Relaxed crystal structures

TlI (Fd-3m), relaxed in r2SCAN+rVV10:
{"group": "Fd-3m", "origin": 1, "cell": {"a": 8.39}, "sites": [["Tl", "8a", 0, 0, 0], ["I", "8b", 0.5, 0.5, 0.5]]}
